Relaxed surfaces of Zr3Zn3N (Fd-3m)

Miller indices refer to the conventional cell with roughly a = 12.1 Å. A slab's termination, or an adsorbate's site, needn't be the most stable one. Unless it was free, the lattice is the bulk crystal's, which may come from another functional.

A (100) slab (16 N, 48 Zn and 48 Zr atoms), relaxed in r2SCAN:
112
Lattice="12.0815 0 0 0 12.0815 0 0 0 27.0815" pbc="T T F"
Zr 10.651 5.317 7.593
Zr 0.724 7.471 7.593
Zr 8.337 7.631 7.593
Zr 10.492 9.785 7.593
Zr 1.544 4.496 8.386
Zr 7.517 10.605 8.386
Zn 9.684 0.548 8.474
Zn 11.458 2.472 8.474
Zn 3.568 6.664 8.474
Zn 5.493 8.438 8.474
Zn 9.118 3.037 9.091
N 0 6.041 9.055
Zn 6.057 6.098 9.091
Zn 3.004 9.004 9.091
N 9.061 9.061 9.055
Zn 12.024 12.065 9.091
N 6.033 0.007 9.176
N 3.028 3.013 9.176
Zn 8.541 5.52 9.545
Zn 0.521 9.582 9.545
Zn 6.631 3.611 9.581
Zn 2.43 11.491 9.581
Zr 4.531 1.51 9.665
Zr 10.571 7.551 9.815
Zr 7.563 0.85 10.404
Zr 1.498 2.171 10.404
Zr 3.87 4.542 10.404
Zr 5.191 10.559 10.404
Zr 11.351 4.494 10.5
Zr 1.547 6.771 10.5
Zr 7.514 8.331 10.5
Zr 9.791 10.608 10.5
Zr 10.571 1.51 11.406
Zr 4.531 7.551 11.406
Zn 8.548 3.598 11.55
Zn 6.618 5.528 11.55
Zn 2.443 9.574 11.55
Zn 0.513 11.504 11.55
N 9.022 0.037 12.03
N 0.039 2.983 12.03
Zn 6.046 3.025 12.035
N 3.058 6.002 12.03
N 6.004 9.1 12.03
Zn 3.016 12.077 12.035
Zn 9.082 6.062 12.078
Zn 12.06 9.04 12.078
Zn 5.487 0.553 12.52
Zn 3.574 2.467 12.52
Zn 11.565 6.557 12.566
Zn 9.577 8.545 12.566
Zr 1.562 4.479 12.69
Zr 7.5 10.623 12.69
Zr 0.784 1.486 13.528
Zr 8.277 1.534 13.528
Zr 4.555 5.256 13.528
Zr 4.506 9.845 13.528
Zr 10.596 3.805 13.553
Zr 2.236 7.527 13.553
Zr 6.825 7.575 13.553
Zr 10.547 11.297 13.553
Zr 7.602 4.582 14.391
Zr 1.459 10.52 14.391
Zn 3.537 0.516 14.516
Zn 5.525 2.504 14.516
Zn 9.615 6.594 14.562
Zn 11.528 8.508 14.562
Zn 6.02 0.021 15.003
Zn 3.041 2.999 15.003
Zn 0.005 6.036 15.047
Zn 9.056 9.066 15.047
N 9.098 3.059 15.051
N 6.08 6.078 15.051
N 2.981 9.024 15.051
N 12.044 12.042 15.051
Zn 0.578 3.534 15.532
Zn 2.507 5.463 15.532
Zn 6.554 9.639 15.532
Zn 8.484 11.568 15.532
Zr 10.571 1.51 15.675
Zr 4.531 7.551 15.675
Zr 1.474 0.73 16.581
Zr 7.588 2.29 16.581
Zr 5.311 4.567 16.581
Zr 3.75 10.535 16.581
Zr 9.911 4.519 16.677
Zr 7.539 6.891 16.677
Zr 1.522 8.211 16.677
Zr 11.232 10.583 16.677
Zr 4.531 1.51 17.266
Zr 10.571 7.551 17.416
Zn 2.5 3.541 17.537
Zn 0.59 5.45 17.501
Zn 8.471 9.652 17.501
Zn 6.561 11.561 17.537
N 9.068 6.048 17.906
N 12.074 9.054 17.906
N 3.021 0 18.026
Zn 9.045 0.057 17.99
Zn 0.016 2.963 17.99
N 6.04 3.02 18.026
Zn 3.077 6.024 17.99
Zn 5.984 9.077 17.99
Zn 11.534 0.623 18.607
Zn 9.609 2.397 18.607
Zn 5.417 6.589 18.607
Zn 3.644 8.513 18.607
Zr 7.585 4.565 18.696
Zr 1.476 10.537 18.696
Zr 2.296 1.43 19.488
Zr 6.765 1.59 19.488
Zr 4.61 3.744 19.488
Zr 4.451 11.358 19.488
